Relaxed point defects in BaMnCO3F2 (P63/m)

Each is one defect in a periodic cell, named by the atoms that it adds and removes. Nearby atoms may have rearranged, and its site needn't be the most stable one. Unless it was free, the lattice is the bulk crystal's, which may come from another functional.

One O vacancy (Ba16C16F32Mn16O47), relaxed in r2SCAN+U:
127
Lattice="9.8312 -8.514 0 -19.6624 0 0 -9.8312 17.0281 -9.856" pbc="T T T"
Ba -14.778 8.502 -9.828
Ba -9.883 8.519 -9.796
Ba -17.233 12.779 -9.844
F -19.68 11.363 -9.475
F -12.316 15.567 -9.463
F -14.768 11.347 -9.433
F -9.887 11.329 -9.386
F -4.95 11.342 -9.448
F -27.053 15.598 -9.443
F -22.141 15.598 -9.418
F -17.236 15.617 -9.435
O -15.722 4.794 -7.398
O -10.801 4.797 -7.411
O -5.891 4.794 -7.386
O -0.97 4.797 -7.373
O -13.552 5.271 -7.38
O -8.635 5.295 -7.399
O -3.721 5.271 -7.404
O 1.197 5.295 -7.385
C -14.775 5.66 -7.386
C -9.861 5.671 -7.397
C -4.944 5.66 -7.398
C -0.03 5.671 -7.387
O -19.981 6.921 -7.404
O -15.05 6.913 -7.38
O -10.15 6.921 -7.38
O -5.219 6.913 -7.404
Mn -17.222 7.084 -7.395
Mn -12.33 7.074 -7.365
Mn -7.391 7.084 -7.389
Mn -2.498 7.074 -7.419
O -18.169 9.048 -7.415
O -13.255 9.045 -7.361
O -8.338 9.048 -7.369
O -3.423 9.045 -7.423
O -20.919 9.542 -7.432
O -16.004 9.549 -7.385
O -11.088 9.542 -7.352
O -6.173 9.549 -7.399
C -22.146 9.918 -7.425
C -17.231 9.924 -7.402
C -12.315 9.918 -7.359
C -7.4 9.924 -7.382
O -22.431 11.169 -7.416
O -17.52 11.173 -7.406
O -12.6 11.169 -7.368
O -7.689 11.173 -7.378
Mn -24.598 11.347 -7.397
Mn -19.691 11.347 -7.435
Mn -14.767 11.347 -7.387
Mn -9.86 11.347 -7.349
F -14.768 2.833 -5.351
F -9.887 2.815 -5.398
F -22.141 7.083 -5.366
F -4.95 2.828 -5.336
F -0.017 2.849 -5.309
F -17.236 7.103 -5.349
F -12.316 7.053 -5.321
F -7.391 7.084 -5.341
Ba -19.714 8.519 -4.988
Ba -4.946 8.502 -4.955
Ba -4.963 0.01 -4.883
Ba -12.285 4.214 -4.927
Ba -7.394 4.23 -4.921
Ba -17.233 4.265 -4.94
Ba -2.482 4.253 -4.907
Ba -9.853 8.483 -4.911
F -12.373 1.382 -4.528
F -7.463 1.405 -4.516
F -2.455 1.399 -4.515
F 2.454 1.426 -4.502
F -14.809 5.64 -4.501
F -9.839 5.648 -4.521
F -19.67 5.706 -4.507
F -4.923 5.692 -4.512
Mn -4.993 -2.889 -2.464
Mn 0.007 -2.904 -2.464
Mn -9.794 -2.798 -2.464
Mn 4.909 -2.814 -2.464
O -2.152 -2.736 -2.464
O 2.738 -2.693 -2.464
O -11.984 -2.64 -2.464
O -7.181 -2.579 -2.464
C -2.472 -1.49 -2.464
C -12.268 -1.391 -2.464
C 2.44 -1.443 -2.464
C -7.418 -1.316 -2.464
O -3.705 -1.14 -2.464
O 1.21 -1.08 -2.464
O -13.494 -1.007 -2.464
O -8.643 -0.904 -2.464
O -16.288 -0.564 -2.464
O -1.55 -0.595 -2.464
O -11.327 -0.513 -2.464
O -6.47 -0.463 -2.464
Mn -17.193 1.431 -2.464
Mn -12.4 1.373 -2.464
Mn -2.435 1.389 -2.464
Mn -7.671 1.474 -2.464
O -14.57 1.582 -2.464
O -4.568 1.575 -2.464
O 0.279 1.589 -2.464
C -9.647 2.62 -2.464
C -19.676 2.84 -2.464
C -14.768 2.848 -2.464
C -4.937 2.803 -2.464
O -10.909 2.861 -2.464
O -6.179 3.112 -2.464
O -20.905 3.209 -2.464
O -15.968 3.306 -2.464
O -18.739 3.718 -2.464
O -13.773 3.658 -2.464
O -8.892 3.681 -2.464
O -4.041 3.731 -2.464
F -7.377 -7.088 -0.426
F -2.542 -7.132 -0.4
F 2.368 -7.109 -0.412
F 7.377 -7.115 -0.413
F -4.977 -2.874 -0.427
F -0.008 -2.866 -0.407
F -14.754 -2.822 -0.416
F -9.838 -2.808 -0.421
Ba -12.314 -4.261 -0.021
Ba -2.454 -4.3 -0.001
Ba 2.437 -4.285 -0.007
Ba -4.963 0.01 -0.045
Ba -0.021 -0.031 -0.017
